Relaxed surfaces of MnCoSi2 (P21)

Miller indices refer to the conventional cell with roughly a = 4.5 Å, b = 4.4 Å, c = 4.5 Å, beta = 90.6°. A slab's termination, or an adsorbate's site, needn't be the most stable one. Unless it was free, the lattice is the bulk crystal's, which may come from another functional.

A (100) slab (4 Co, 4 Mn and 8 Si atoms, net moment 10.6 μB), relaxed in r2SCAN with the first 8 atoms held:
16
Lattice="4.4299 0 0 0 4.471 0 0 0 21.9707" pbc="T T F"
Si 3.323 1.53 5.991
Co 1.124 0.733 6.08
Si 1.26 2.992 6.62
Co 3.42 3.82 6.898
Mn 4.418 1.641 8.15
Si 2.134 0.666 8.194
Si 4.349 3.805 9.05
Mn 2.203 2.83 9.094
Co 1.194 0.643 10.379
Si 3.468 1.522 10.519
Si 1.253 2.946 11.241
Co 3.412 3.822 11.324
Mn 4.412 1.615 12.676
Si 2.131 0.609 12.757
Si 0.002 3.858 13.481
Mn 2.235 2.79 13.634

A (100) slab (4 Co, 4 Mn and 8 Si atoms, net moment 10.7 μB), relaxed in r2SCAN with the first 8 atoms held:
16
Lattice="4.4299 0 0 0 4.471 0 0 0 21.9707" pbc="T T F"
Mn 2.27 2.781 5.822
Si 0.038 3.845 5.974
Si 2.155 0.605 6.713
Mn 0.006 1.601 6.803
Co 3.446 3.82 8.117
Si 1.304 2.927 8.199
Si 3.519 1.502 9.012
Co 1.231 0.61 9.094
Mn 2.223 2.813 10.387
Si 4.384 3.774 10.412
Si 2.186 0.639 11.262
Mn 0.021 1.628 11.341
Co 3.464 3.804 12.576
Si 1.305 2.981 12.853
Co 1.162 0.72 13.39
Si 3.356 1.512 13.492

A (100) slab with O added as an adsorbate (8 Co, 8 Mn, 1 O and 16 Si atoms, net moment 21.3 μB), relaxed in r2SCAN with the first 16 atoms held:
33
Lattice="4.4299 4.471 0 -4.4299 4.471 0 0 0 21.9707" pbc="T T F"
Si -1.107 1.53 5.991
Si -1.107 6.001 5.991
Co -3.306 5.204 6.08
Co 1.124 5.204 6.08
Si 1.26 2.992 6.62
Si 1.26 7.463 6.62
Co -1.01 3.82 6.898
Co 3.42 3.82 6.898
Mn -0.012 1.641 8.15
Mn -0.012 6.112 8.15
Si -2.296 5.137 8.194
Si 2.134 5.137 8.194
Si -0.081 3.805 9.05
Si -0.081 8.276 9.05
Mn -2.227 2.83 9.094
Mn 2.203 2.83 9.094
Co -3.226 5.096 10.374
Co 1.202 5.105 10.367
Si -0.943 1.519 10.507
Si -0.951 6.001 10.517
Si 1.253 7.407 11.245
Si 1.269 2.943 11.274
Co -1.028 3.823 11.333
Co 3.413 3.833 11.385
Mn 0.01 1.613 12.643
Si -2.277 5.148 12.697
Si 2.108 5.133 12.656
Mn -0.002 6.102 12.663
Si -0.006 3.853 13.49
Si 0.019 8.334 13.601
Mn -2.177 2.786 13.657
Mn 2.184 2.774 13.813
O 3.415 3.729 14.869

A (100) slab with O added as an adsorbate (8 Co, 8 Mn, 1 O and 16 Si atoms, net moment 21.6 μB), relaxed in r2SCAN with the first 16 atoms held:
33
Lattice="4.4299 4.471 0 -4.4299 4.471 0 0 0 21.9707" pbc="T T F"
Mn -2.16 2.781 5.822
Mn 2.27 2.781 5.822
Si 0.038 3.845 5.974
Si 0.038 8.316 5.974
Si -2.275 5.076 6.713
Si 2.155 5.076 6.713
Mn 0.006 1.601 6.803
Mn 0.006 6.072 6.803
Co -0.984 3.82 8.117
Co 3.446 3.82 8.117
Si 1.304 2.927 8.199
Si 1.304 7.398 8.199
Si -0.911 1.502 9.012
Si -0.911 5.973 9.012
Co -3.199 5.081 9.094
Co 1.231 5.081 9.094
Mn -2.205 2.812 10.396
Mn 2.224 2.807 10.363
Si -0.042 3.762 10.404
Si -0.058 8.252 10.403
Si 2.193 5.088 11.235
Si -2.251 5.132 11.295
Mn 0.033 6.104 11.325
Mn 0.002 1.624 11.395
Co -0.947 3.824 12.563
Co 3.504 3.813 12.556
Si 1.365 3.007 12.747
Si 1.344 7.45 12.835
Co 1.194 5.182 13.359
Si -0.995 6.001 13.501
Si -1.117 1.549 13.629
Co -3.177 5.174 13.552
O -0.001 1.41 14.791
